Relaxed structures from a DFT study of an O vacancy near the interface of SiO2 on Si(001) (model 2)

They can include metastable forms and reference structures, such as a clean host or a free molecule. Learned potentials proposed many of the starting structures, and made any amorphous part.

A reaction's end (H9NO83Si167), relaxed in r2SCAN:
260
Lattice="12.1738 0 0 0 12.1738 0 0.0833 -0.0539 29.9199" pbc="T T T"
H 12.11 8.171 0.052
Si 9.057 6.94 0.207
Si 7.022 10.74 0.534
Si 4.105 5.241 0.66
O 7.84 7.925 0.66
Si 0.928 0.401 0.811
O 8.593 5.567 0.928
H 3.52 1.225 1.113
Si 10.056 3.001 1.088
O 3.863 6.791 1.053
Si 11.154 7.746 1.089
O 2.038 11.413 1.136
Si 4.906 1.753 1.213
Si 0.021 4.088 1.209
Si 10.903 11.635 1.254
Si 7.307 8.834 1.937
O 2.981 9.09 1.88
Si 6.14 0.045 2.207
Si 8.728 4.58 2.231
Si 1.128 2.326 2.292
Si 4.732 3.751 2.365
Si 3.535 7.64 2.41
Si 2.506 10.554 2.448
Si 9.914 1.141 2.478
Si 12.049 6.057 2.457
Si 10.986 9.646 2.462
Si 6.733 4.261 3.534
Si 5.581 7.988 3.506
Si 7.922 0.649 3.632
Si 9.024 9.176 3.618
Si 4.346 11.485 3.611
Si 2.952 2.994 3.675
Si 1.79 6.663 3.699
Si 10.269 5.446 3.818
Si 0.631 10.21 3.823
Si 11.641 1.802 3.87
Si 6.123 6.113 4.898
Si 3.671 1.151 4.973
Si 7.301 2.464 4.99
Si 2.386 4.825 5.049
Si 9.633 7.337 5.043
Si 4.931 9.701 5.015
Si 8.483 10.98 5.016
Si 0.043 12.094 5.122
Si 10.966 3.643 5.156
Si 1.215 8.416 5.164
Si 4.285 5.462 6.311
Si 1.886 0.549 6.413
Si 5.481 1.813 6.351
Si 9.106 3.02 6.424
Si 7.852 6.69 6.407
Si 11.496 7.871 6.432
Si 3.096 9.076 6.403
Si 6.697 10.344 6.405
Si 10.331 11.524 6.397
Si 0.613 4.255 6.485
Si 6.088 -0.005 7.741
Si 4.876 3.64 7.721
Si 3.673 7.253 7.749
Si 9.737 1.176 7.756
Si 1.246 2.382 7.771
Si 8.495 4.857 7.767
Si 12.137 6.072 7.819
Si 7.274 8.517 7.773
Si 10.931 9.713 7.779
Si 2.472 10.903 7.769
Si 7.923 0.563 9.106
Si 11.581 1.76 9.117
Si 3.061 3.016 9.122
Si 6.684 4.229 9.129
Si 1.827 6.693 9.127
Si 5.458 7.898 9.136
Si 9.106 9.106 9.13
Si 0.613 10.313 9.114
Si 4.277 11.556 9.117
Si 10.315 5.441 9.158
Si 3.658 1.18 10.501
Si 7.299 2.365 10.462
Si 10.941 3.577 10.468
Si 2.435 4.85 10.467
Si 6.091 6.077 10.482
Si 9.721 7.298 10.492
Si 1.215 8.515 10.508
Si 4.852 9.742 10.486
Si 8.528 10.934 10.5
Si 12.19 12.116 10.511
Si 9.121 2.934 11.824
Si 0.596 4.218 11.801
Si 4.267 5.459 11.827
Si 6.678 10.357 11.826
Si 1.846 0.538 11.889
Si 5.496 1.758 11.852
Si 7.908 6.704 11.854
Si 11.537 7.916 11.859
Si 3.03 9.168 11.871
Si 10.368 11.497 11.886
Si 8.506 4.799 13.101
Si 12.11 6.042 13.134
Si 3.665 7.317 13.149
Si 9.727 1.127 13.245
Si 1.239 2.409 13.163
Si 4.925 3.618 13.156
Si 7.316 8.585 13.19
Si 10.975 9.702 13.326
Si 6.037 12.105 13.268
Si 2.414 10.915 13.368
Si 1.785 6.688 14.392
Si 11.605 1.787 14.524
Si 3.117 2.98 14.473
Si 6.744 4.237 14.528
Si 10.272 5.399 14.485
Si 5.498 7.941 14.507
Si 7.873 0.497 14.61
Si 9.086 9.177 14.655
Si 0.584 10.302 14.801
Si 4.266 11.477 14.751
Si 2.61 4.924 15.639
Si 6.33 6.177 15.801
Si 9.34 7.12 15.78
Si 7.424 2.426 15.86
Si 10.988 3.62 15.858
Si 3.678 1.25 15.977
Si 1.148 8.273 16.009
Si 12.131 0.096 16.079
Si 4.853 9.551 16.118
Si 8.478 10.963 16.171
O 7.842 6.648 16.407
Si 0.782 4.313 16.934
Si 4.224 5.991 17.031
Si 11.22 7.742 17.114
Si 5.585 1.981 17.201
Si 9.367 2.557 17.231
Si 10.091 0.183 17.347
Si 3.219 8.185 17.294
Si 1.838 0.758 17.386
Si 6.732 9.959 17.553
H 0.543 5.51 17.77
O 10.909 9.176 17.874
O 5.353 3.335 18.081
H 2.236 11.732 18.165
O 6.032 0.85 18.266
Si 1.542 2.836 18.523
O 9.121 3.395 18.656
Si 4.279 4.367 18.717
N 11.124 6.903 18.701
H 10.517 6.093 18.763
O 3.02 8.498 18.898
Si 6.029 11.613 19.041
O 2.939 3.508 19.07
H 11.995 6.669 19.163
O 8.853 7.88 19.307
Si 7.302 8.393 19.326
Si 10.28 8.713 19.361
O 6.325 7.072 19.452
O 4.528 11.372 19.624
Si 10.379 11.629 19.574
O 0.462 2.904 19.74
O 9.645 10.205 19.704
O 11.982 11.678 19.936
O 4.87 4.951 20.106
Si 8.888 3.25 20.26
O 7.057 11.748 20.291
O 7.819 2.074 20.532
Si 3.007 8.318 20.51
Si 5.444 6.369 20.632
O 11.317 8.69 20.625
H 7.042 9.167 20.561
O 9.624 0.299 20.739
O 2.301 0.058 20.754
O 10.316 2.963 20.957
O 8.265 4.559 20.991
O 4.202 7.342 20.998
O 1.58 7.736 20.989
Si 3.62 11.292 20.954
Si 8.06 0.566 21.072
Si 0.736 -0.037 21.191
Si 11.9 2.782 21.171
O 3.178 9.761 21.194
Si 0.102 7.911 21.637
O 0.171 1.357 21.78
O 11.671 6.416 21.783
O 6.336 6.016 21.942
O 0.172 3.912 22.22
O 4.509 11.736 22.219
Si 7.354 4.809 22.324
O 0.71 11.057 22.364
H 7.831 0.447 22.514
O 6.596 3.434 22.758
Si 12.006 5.319 22.914
O 0.104 8.665 23.078
O 8.246 5.237 23.611
Si 12.233 10.215 23.553
O 4.964 1.579 23.741
O 1.136 5.825 23.704
Si 4.581 0.016 23.762
O 10.717 10.744 23.785
O 10.816 5.28 23.987
Si 6.109 2.648 24.092
O 3.132 11.916 24.432
Si 9.436 4.782 24.616
O 5.703 11.395 24.598
O 9.55 3.166 24.721
O 7.322 1.858 24.836
O 8.2 10.636 24.751
O 6.314 8.877 24.939
O 0.968 10.435 24.886
O 3.224 5.231 24.998
O 5.602 6.351 24.954
Si 9.72 11.089 25.014
O 5.47 3.742 25.083
O 9.657 0.531 25.225
Si 1.639 5.415 25.17
Si 6.719 10.391 25.328
Si 8.831 1.911 25.437
Si 4.728 5.1 25.493
Si 2.384 10.96 25.493
O 0.967 3.982 25.582
Si 6.053 7.599 25.873
O 3.33 9.705 25.88
O 9.231 5.446 26.083
O 1.267 6.622 26.19
O 10.294 10.169 26.213
O 2.912 2.462 26.523
Si 1.377 2.915 26.742
O 7.398 7.244 26.697
O 0.453 1.558 26.804
O 4.873 7.905 26.937
O 2.137 11.739 26.886
O 8.773 2.229 27.019
O 6.663 10.543 26.961
H 3.622 2.645 27.148
O 4.709 5.157 27.112
Si 8.282 6.018 27.264
Si 3.74 8.991 27.284
O 12.02 8.508 27.494
Si 1.091 7.432 27.583
Si 11.119 9.874 27.561
Si 0.892 0.232 27.663
O 7.293 4.814 27.737
O 11.983 11.22 27.838
O 2.43 8.291 27.921
O 5.425 2.914 28.069
O 1.15 3.699 28.122
Si 5.76 4.508 28.139
O 5.504 0.293 28.258
O 4.418 10.052 28.318
Si 5.833 10.866 28.345
O 9.269 0.145 28.493
Si 8.871 1.716 28.532
O 9.144 6.581 28.521
O 0.92 6.279 28.728
O 9.996 9.78 28.753
Si 5.858 1.674 29.034
O 1.262 0.74 29.161
O 7.451 1.825 29.292
Si 1.309 4.784 29.286
O 9.876 2.639 29.397
O 5.489 5.119 29.602
Si 9.385 11.086 29.579
O 2.878 4.714 29.748

A reaction's end (H9NO83Si167), relaxed in HSE06:
260
Lattice="12.1738 0 0 0 12.1738 0 0.0833 -0.0539 29.9199" pbc="T T T"
H 12.081 8.17 0.077
Si 9.033 6.938 0.238
Si 7.017 10.739 0.561
Si 4.088 5.244 0.698
O 7.821 7.92 0.697
Si 0.921 0.4 0.834
O 8.584 5.567 0.963
Si 10.037 3.004 1.118
O 3.871 6.795 1.092
Si 11.13 7.747 1.116
H 3.509 1.218 1.184
O 2.034 11.424 1.166
Si 4.897 1.746 1.252
Si 12.169 4.09 1.251
Si 10.9 11.634 1.284
O 2.975 9.099 1.905
Si 7.298 8.841 1.965
Si 6.143 0.045 2.232
Si 1.118 2.33 2.308
Si 8.721 4.586 2.264
Si 4.729 3.751 2.39
Si 3.529 7.653 2.435
Si 9.912 1.143 2.5
Si 12.033 6.067 2.485
Si 10.979 9.648 2.487
Si 2.503 10.562 2.47
Si 5.574 8.006 3.525
Si 7.921 0.66 3.65
Si 6.726 4.27 3.554
Si 9.016 9.191 3.636
Si 4.345 11.494 3.624
Si 2.943 3.001 3.687
Si 1.779 6.678 3.714
Si 10.259 5.46 3.842
Si 0.624 10.221 3.838
Si 11.637 1.812 3.885
Si 6.12 6.129 4.904
Si 3.67 1.163 4.978
Si 7.301 2.477 5
Si 4.929 9.718 5.027
Si 8.483 10.997 5.028
Si 2.38 4.838 5.051
Si 9.626 7.356 5.054
Si 0.039 12.106 5.135
Si 10.965 3.656 5.166
Si 1.211 8.431 5.176
Si 5.478 1.831 6.349
Si 4.279 5.481 6.303
Si 1.887 0.566 6.416
Si 9.105 3.036 6.429
Si 7.845 6.709 6.408
Si 11.488 7.894 6.435
Si 3.092 9.1 6.403
Si 6.695 10.365 6.407
Si 10.327 11.543 6.407
Si 0.609 4.275 6.487
Si 6.089 0.017 7.734
Si 4.874 3.663 7.707
Si 3.671 7.277 7.732
Si 9.733 1.198 7.76
Si 1.246 2.403 7.764
Si 8.493 4.879 7.759
Si 12.133 6.097 7.811
Si 7.274 8.54 7.765
Si 10.931 9.736 7.781
Si 2.477 10.926 7.771
Si 7.912 0.588 9.101
Si 11.581 1.784 9.108
Si 3.063 3.044 9.104
Si 6.679 4.255 9.111
Si 10.31 5.472 9.143
Si 1.826 6.727 9.104
Si 5.454 7.926 9.112
Si 9.101 9.133 9.121
Si 0.616 10.342 9.107
Si 4.287 11.581 9.111
Si 7.273 2.393 10.446
Si 10.938 3.609 10.441
Si 2.442 4.89 10.43
Si 6.093 6.112 10.446
Si 3.661 1.211 10.48
Si 9.723 7.33 10.476
Si 1.226 8.546 10.492
Si 4.87 9.764 10.469
Si 8.526 10.961 10.486
Si 12.193 12.143 10.501
Si 0.601 4.269 11.749
Si 9.109 2.959 11.775
Si 4.272 5.504 11.785
Si 7.898 6.743 11.82
Si 11.544 7.957 11.833
Si 3.048 9.203 11.842
Si 6.689 10.377 11.822
Si 1.856 0.574 11.862
Si 5.471 1.804 11.854
Si 10.366 11.52 11.865
Si 8.48 4.823 13.028
Si 1.247 2.468 13.097
Si 4.888 3.686 13.145
Si 12.129 6.085 13.091
Si 3.707 7.36 13.11
Si 9.712 1.16 13.194
Si 7.361 8.612 13.193
Si 6.014 12.13 13.238
Si 10.99 9.736 13.311
Si 2.431 10.947 13.331
Si 1.813 6.772 14.326
Si 11.608 1.844 14.419
Si 10.26 5.405 14.377
Si 7.86 0.502 14.548
Si 3.061 3.087 14.462
Si 6.739 4.266 14.48
Si 5.533 7.987 14.49
Si 9.149 9.156 14.68
Si 4.25 11.524 14.739
Si 0.611 10.356 14.759
Si 2.508 5.029 15.658
Si 7.372 2.419 15.785
Si 10.975 3.649 15.758
Si 6.383 6.211 15.757
Si 9.435 7.074 15.796
Si 3.634 1.335 15.913
Si 12.174 0.187 15.959
Si 1.17 8.337 15.959
Si 4.871 9.596 16.103
Si 8.498 10.976 16.107
O 7.906 6.631 16.387
Si 0.491 4.814 16.913
Si 4.241 6.077 16.944
Si 11.592 7.032 17.023
Si 10.125 0.258 17.143
Si 5.529 2.006 17.146
Si 9.332 2.542 17.082
Si 1.732 1.143 17.287
Si 3.225 8.237 17.263
Si 6.764 10.006 17.529
O 5.262 3.364 17.991
O 5.914 0.868 18.223
H 2.105 0.155 18.328
Si 1.386 3.276 18.45
O 9.038 3.201 18.535
Si 4.285 4.483 18.618
O 11.416 7.529 18.584
O 10.475 10.013 18.781
O 2.99 8.492 18.876
O 2.848 3.802 18.951
Si 6.02 11.649 19.013
H 10.893 4.833 19.106
Si 10.632 11.573 19.239
H 9.479 5.638 19.276
O 8.932 7.956 19.317
Si 7.364 8.471 19.338
Si 10.45 8.534 19.394
O 6.381 7.179 19.559
O 4.558 11.293 19.621
N 10.123 5.007 19.743
O 0.492 3.114 19.79
O 12.145 11.81 19.806
O 4.953 4.982 19.999
Si 9.076 3.322 20.189
O 7.025 11.8 20.261
O 9.622 11.922 20.445
O 8.111 1.983 20.464
H 10.503 5.521 20.534
Si 2.969 8.293 20.485
Si 5.449 6.375 20.639
H 7.216 9.299 20.554
O 2.399 -0.011 20.81
Si 8.237 0.467 20.931
O 11.07 8.642 20.872
O 10.394 2.72 20.97
O 4.129 7.263 20.957
O 1.493 7.825 20.96
Si 3.702 11.218 20.981
Si 0.821 -0.035 21.149
O 8.169 4.399 21.057
Si 11.969 2.779 21.206
O 3.241 9.696 21.213
Si 0.065 7.906 21.712
O 0.371 1.384 21.754
O 11.694 6.388 21.858
O 6.292 5.96 21.959
O 4.591 11.649 22.248
O 0.116 3.889 22.321
Si 7.275 4.714 22.348
O 0.599 11.017 22.263
H 8.16 0.306 22.387
O 6.469 3.38 22.788
Si 11.981 5.297 23.012
O 0.12 8.661 23.142
Si 12.203 10.233 23.535
O 8.175 5.144 23.637
O 4.931 1.517 23.799
O 1.101 5.816 23.792
O 10.688 10.739 23.795
Si 4.6 12.123 23.786
O 10.747 5.292 24.027
Si 6.056 2.603 24.138
O 3.141 11.851 24.42
Si 9.376 4.755 24.65
O 5.708 11.354 24.656
O 9.541 3.148 24.779
O 0.942 10.499 24.848
O 8.198 10.584 24.8
O 7.303 1.847 24.856
O 3.2 5.205 25.05
O 5.576 6.315 24.991
O 6.304 8.839 24.985
Si 9.709 11.071 25.038
O 5.424 3.695 25.135
O 9.624 0.508 25.249
Si 1.624 5.405 25.248
Si 6.72 10.347 25.378
Si 8.805 1.89 25.468
Si 4.706 5.066 25.534
Si 2.355 10.957 25.497
O 0.935 3.985 25.656
Si 6.011 7.566 25.913
O 3.248 9.68 25.924
O 9.164 5.439 26.105
O 10.31 10.168 26.233
O 1.27 6.619 26.257
O 2.87 2.448 26.577
Si 1.343 2.91 26.805
O 7.334 7.214 26.766
O 0.412 1.563 26.861
O 4.811 7.886 26.946
O 2.107 11.763 26.871
O 8.739 2.198 27.049
O 6.66 10.51 27.007
O 4.699 5.137 27.149
H 3.586 2.623 27.193
Si 8.242 5.998 27.309
Si 3.699 8.981 27.319
O 12.005 8.504 27.534
Si 1.072 7.431 27.643
Si 11.11 9.872 27.592
Si 0.876 0.228 27.688
O 7.273 4.785 27.792
O 11.985 11.207 27.875
O 2.406 8.287 27.991
O 5.394 2.894 28.115
O 1.135 3.694 28.184
Si 5.739 4.483 28.181
O 5.486 0.269 28.292
O 4.407 10.034 28.336
Si 5.82 10.846 28.378
O 9.27 0.151 28.542
Si 8.847 1.712 28.567
O 9.113 6.57 28.553
O 0.887 6.277 28.78
O 9.984 9.787 28.775
Si 5.834 1.65 29.068
O 1.261 0.724 29.184
O 7.425 1.8 29.322
Si 1.284 4.787 29.34
O 9.835 2.652 29.431
O 5.461 5.105 29.634
Si 9.38 11.086 29.613
O 2.846 4.731 29.811

A reaction's end (H9NO83Si167), relaxed in HSE06:
260
Lattice="12.1738 0 0 0 12.1738 0 0.0833 -0.0539 29.9199" pbc="T T T"
H 12.081 8.136 0.061
Si 9.032 6.917 0.226
Si 7.023 10.723 0.544
Si 4.101 5.231 0.674
O 7.82 7.899 0.687
Si 0.924 0.383 0.827
O 8.583 5.545 0.951
Si 10.045 2.986 1.104
O 3.888 6.779 1.081
Si 11.131 7.723 1.105
H 3.518 1.205 1.16
Si 4.905 1.732 1.235
Si 0.005 4.075 1.223
O 2.036 11.405 1.16
Si 10.904 11.615 1.276
O 2.979 9.075 1.897
Si 7.3 8.822 1.955
Si 6.144 0.025 2.219
Si 1.121 2.315 2.297
Si 8.726 4.563 2.252
Si 4.735 3.736 2.372
Si 3.537 7.63 2.426
Si 9.914 1.124 2.491
Si 12.037 6.042 2.473
Si 10.982 9.625 2.477
Si 2.506 10.538 2.462
Si 6.729 4.245 3.547
Si 5.579 7.982 3.522
Si 7.922 0.635 3.642
Si 9.02 9.164 3.629
Si 4.349 11.47 3.618
Si 2.95 2.98 3.675
Si 1.785 6.65 3.704
Si 10.264 5.432 3.833
Si 0.628 10.192 3.831
Si 11.64 1.79 3.876
Si 6.122 6.101 4.903
Si 3.671 1.138 4.971
Si 7.299 2.45 4.996
Si 2.383 4.811 5.047
Si 9.628 7.325 5.05
Si 4.93 9.692 5.026
Si 8.482 10.968 5.023
Si 0.04 12.08 5.123
Si 10.965 3.629 5.162
Si 1.213 8.4 5.17
Si 5.478 1.8 6.35
Si 4.282 5.449 6.308
Si 1.886 0.536 6.409
Si 9.105 3.005 6.426
Si 7.849 6.677 6.409
Si 11.493 7.858 6.433
Si 3.094 9.063 6.404
Si 6.696 10.334 6.41
Si 10.331 11.51 6.397
Si 0.612 4.243 6.484
Si 4.874 3.628 7.715
Si 3.672 7.239 7.744
Si 6.087 12.159 7.739
Si 9.737 1.163 7.752
Si 1.246 2.369 7.764
Si 8.494 4.844 7.763
Si 12.136 6.059 7.815
Si 7.272 8.505 7.771
Si 10.929 9.7 7.776
Si 2.469 10.892 7.764
Si 7.923 0.55 9.097
Si 11.581 1.747 9.107
Si 3.061 3.004 9.113
Si 6.682 4.216 9.121
Si 1.826 6.681 9.119
Si 5.456 7.886 9.128
Si 9.104 9.094 9.124
Si 0.612 10.301 9.106
Si 4.274 11.544 9.108
Si 10.314 5.429 9.15
Si 7.297 2.352 10.448
Si 3.657 1.168 10.489
Si 10.941 3.564 10.454
Si 2.435 4.839 10.454
Si 6.091 6.065 10.469
Si 9.719 7.285 10.481
Si 1.215 8.504 10.497
Si 4.85 9.731 10.472
Si 8.527 10.922 10.488
Si 12.19 12.103 10.498
Si 5.496 1.744 11.836
Si 9.121 2.92 11.805
Si 0.595 4.207 11.782
Si 4.267 5.448 11.811
Si 7.905 6.693 11.839
Si 11.536 7.906 11.844
Si 6.675 10.348 11.809
Si 1.845 0.526 11.872
Si 3.03 9.159 11.854
Si 10.367 11.484 11.869
Si 1.237 2.398 13.139
Si 4.928 3.606 13.133
Si 8.505 4.784 13.077
Si 12.108 6.029 13.112
Si 3.666 7.308 13.127
Si 9.725 1.113 13.223
Si 7.314 8.577 13.167
Si 10.977 9.693 13.308
Si 2.414 10.903 13.349
Si 6.034 12.092 13.252
Si 3.117 2.969 14.44
Si 1.784 6.68 14.362
Si 11.604 1.774 14.494
Si 6.747 4.22 14.504
Si 10.271 5.381 14.457
Si 5.498 7.934 14.482
Si 7.874 0.482 14.586
Si 9.084 9.169 14.628
Si 4.262 11.464 14.733
Si 0.588 10.292 14.78
Si 2.614 4.915 15.598
Si 9.34 7.107 15.742
Si 7.425 2.407 15.838
Si 10.987 3.602 15.827
Si 6.336 6.167 15.763
Si 3.673 1.246 15.946
Si 12.137 0.09 16.048
Si 1.149 8.258 15.982
Si 4.853 9.539 16.097
Si 8.477 10.95 16.143
O 7.845 6.636 16.365
Si 0.775 4.331 16.887
Si 4.23 5.985 16.983
Si 11.219 7.728 17.08
Si 5.577 1.972 17.171
Si 9.369 2.536 17.204
Si 10.099 0.164 17.309
Si 3.219 8.166 17.264
Si 1.828 0.792 17.357
Si 6.731 9.958 17.53
H 0.511 5.564 17.661
O 10.912 9.158 17.838
O 5.351 3.335 18.031
O 5.998 0.843 18.244
H 2.228 11.787 18.163
Si 1.539 2.878 18.493
O 9.117 3.361 18.632
Si 4.291 4.373 18.673
H 10.487 6.096 18.725
N 11.109 6.893 18.666
O 3.011 8.446 18.872
O 2.946 3.528 19.026
Si 6.023 11.61 19.019
H 11.974 6.647 19.129
O 8.859 7.881 19.28
Si 7.315 8.403 19.309
Si 10.296 8.694 19.328
O 6.333 7.09 19.444
Si 10.399 11.615 19.538
O 4.538 11.354 19.624
O 0.48 2.961 19.722
O 9.679 10.189 19.681
O 11.996 11.686 19.909
O 4.888 4.955 20.056
Si 8.896 3.231 20.238
O 7.066 11.745 20.253
O 7.831 2.061 20.53
Si 3.006 8.286 20.486
H 7.07 9.187 20.54
Si 5.456 6.363 20.608
O 11.339 8.659 20.584
O 2.311 0.033 20.746
O 9.633 0.29 20.687
O 10.331 2.955 20.919
Si 3.622 11.264 20.945
Si 8.075 0.547 21.041
O 8.276 4.537 20.976
O 4.207 7.323 20.981
O 1.587 7.705 20.983
Si 11.913 2.802 21.144
Si 0.742 -0.031 21.167
O 3.171 9.734 21.156
Si 0.108 7.902 21.621
O 0.202 1.378 21.733
O 11.665 6.419 21.8
O 6.345 5.994 21.913
O 0.154 3.917 22.218
O 4.498 11.685 22.224
Si 7.36 4.789 22.303
O 0.679 11.086 22.355
H 7.859 0.401 22.482
O 6.594 3.422 22.74
Si 11.992 5.317 22.926
O 0.109 8.681 23.045
Si 12.229 10.222 23.54
O 8.246 5.21 23.595
O 4.984 1.545 23.71
O 1.119 5.81 23.723
Si 4.59 -0.013 23.757
O 10.712 10.729 23.797
O 10.802 5.272 23.997
Si 6.103 2.636 24.07
O 3.149 11.908 24.447
Si 9.423 4.774 24.622
O 5.713 11.37 24.591
O 7.319 1.869 24.832
O 9.547 3.164 24.751
O 8.201 10.608 24.772
O 0.976 10.436 24.86
O 5.434 3.724 25.044
O 3.206 5.23 25.011
O 5.589 6.333 24.954
O 6.312 8.856 24.956
Si 9.716 11.077 25.022
O 9.637 0.52 25.216
Si 1.622 5.407 25.188
Si 6.716 10.369 25.339
Si 8.821 1.902 25.445
Si 4.713 5.081 25.483
Si 2.378 10.959 25.493
O 0.956 3.978 25.611
Si 6.032 7.577 25.881
O 3.31 9.702 25.899
O 9.199 5.448 26.081
O 1.248 6.615 26.202
O 10.297 10.173 26.227
O 2.894 2.449 26.529
O 7.362 7.219 26.723
O 0.437 1.558 26.84
Si 1.366 2.908 26.765
O 4.84 7.883 26.927
O 2.114 11.742 26.877
O 8.761 2.194 27.029
O 6.646 10.533 26.968
O 4.712 5.122 27.1
H 3.605 2.612 27.153
Si 8.258 5.999 27.278
Si 3.723 8.976 27.291
O 12.01 8.502 27.509
Si 1.075 7.423 27.593
Si 11.113 9.869 27.575
Si 0.882 0.223 27.678
O 7.28 4.786 27.746
O 2.416 8.277 27.928
O 11.981 11.209 27.856
O 5.406 2.887 28.085
O 1.161 3.691 28.146
Si 5.748 4.479 28.14
O 5.48 0.265 28.282
O 4.419 10.018 28.33
Si 5.824 10.844 28.357
O 9.273 0.138 28.527
Si 8.857 1.7 28.547
O 9.113 6.559 28.54
O 0.904 6.271 28.736
O 9.993 9.776 28.764
Si 5.84 1.647 29.048
O 1.259 0.714 29.177
O 7.432 1.794 29.294
Si 1.295 4.782 29.305
O 9.844 2.634 29.417
O 5.464 5.098 29.595
Si 9.386 11.073 29.6
O 2.852 4.726 29.793
